Relaxed structures from a DFT study of a free-standing (-101) film of 16 cation layers cut from monoclinic (P21/c) HfO2; bare

They can include metastable forms, forms that only their symmetry keeps from distorting, and reference structures, such as a clean host or a free molecule. Many lattices were held, and may come from another functional. Learned potentials proposed many of the starting structures, and made any amorphous part.

A film (32 Hf and 64 O atoms), relaxed in r2SCAN+rVV10:
96
Lattice="5.1829 0 0 0 6.6928 0 0 0 45.4" pbc="T T F"
O 2.449 4.581 6.983
O 1.366 0.869 7.861
Hf 2.411 2.819 7.961
O 3.798 1.231 8.101
Hf 2.663 6.078 8.301
O 0.668 3.082 8.909
O 3.216 3.978 9.316
Hf 0.14 1.085 9.549
O 1.207 5.811 9.752
O 3.928 6.235 10.039
Hf 4.967 4.297 10.294
O 1.841 1.306 10.847
O 4.477 2.327 10.973
Hf 2.374 6.068 11.62
O 1.34 4.097 11.763
Hf 2.803 2.571 12.128
O 3.825 4.562 12.082
O 3.356 0.634 12.857
O 0.776 6.272 12.873
Hf 0.209 4.315 13.602
O 1.256 2.353 13.706
O 3.939 2.811 13.993
Hf 4.97 0.862 14.118
O 4.393 5.612 14.814
O 1.796 4.538 14.867
Hf 2.384 2.588 15.54
O 1.342 0.623 15.671
O 3.841 1.093 15.959
Hf 2.809 5.821 16.091
O 0.81 2.801 16.833
O 3.402 3.876 16.76
Hf 0.217 0.858 17.509
O 1.254 5.583 17.644
O 3.938 6.054 17.923
Hf 4.972 4.085 18.053
O 4.378 2.143 18.725
O 1.785 1.067 18.806
Hf 2.381 5.816 19.479
O 1.345 3.848 19.612
O 3.845 4.32 19.888
Hf 2.81 2.353 20.021
O 3.406 0.41 20.691
O 0.815 6.025 20.776
Hf 0.218 4.082 21.446
O 1.254 2.114 21.579
O 3.937 2.587 21.855
Hf 4.972 0.618 21.989
O 1.783 4.291 22.744
O 4.375 5.369 22.659
Hf 2.381 2.348 23.413
O 1.346 0.38 23.547
O 3.845 0.853 23.823
Hf 2.809 5.577 23.957
O 3.406 3.634 24.627
O 0.814 2.557 24.71
Hf 0.219 0.615 25.382
O 1.253 5.34 25.514
O 3.936 5.812 25.79
Hf 4.972 3.843 25.923
O 4.378 1.9 26.598
O 1.787 0.824 26.677
Hf 2.381 5.575 27.349
O 1.347 3.606 27.478
O 3.846 4.077 27.758
Hf 2.809 2.11 27.893
O 3.402 0.166 28.569
O 0.81 5.784 28.64
Hf 0.218 3.839 29.31
O 1.25 1.874 29.443
O 3.933 2.345 29.73
Hf 4.976 0.379 29.862
O 4.388 5.122 30.535
O 1.802 4.048 30.588
Hf 2.379 2.105 31.284
O 1.348 0.157 31.408
O 3.848 0.614 31.696
Hf 2.801 5.345 31.8
O 0.764 2.333 32.544
O 3.368 3.388 32.528
Hf 0.213 0.396 33.274
O 1.235 5.099 33.319
O 3.932 5.563 33.638
Hf 4.966 3.593 33.781
O 1.888 0.642 34.428
O 4.435 1.662 34.557
Hf 2.376 5.365 35.107
O 1.337 3.427 35.362
O 3.798 3.85 35.649
Hf 2.732 1.884 35.852
O 0.62 5.684 36.08
O 3.258 6.579 36.493
Hf 0.073 3.583 37.099
O 1.208 1.738 37.3
Hf 5.004 0.15 37.439
O 3.958 2.099 37.542
O 5.046 5.081 38.417
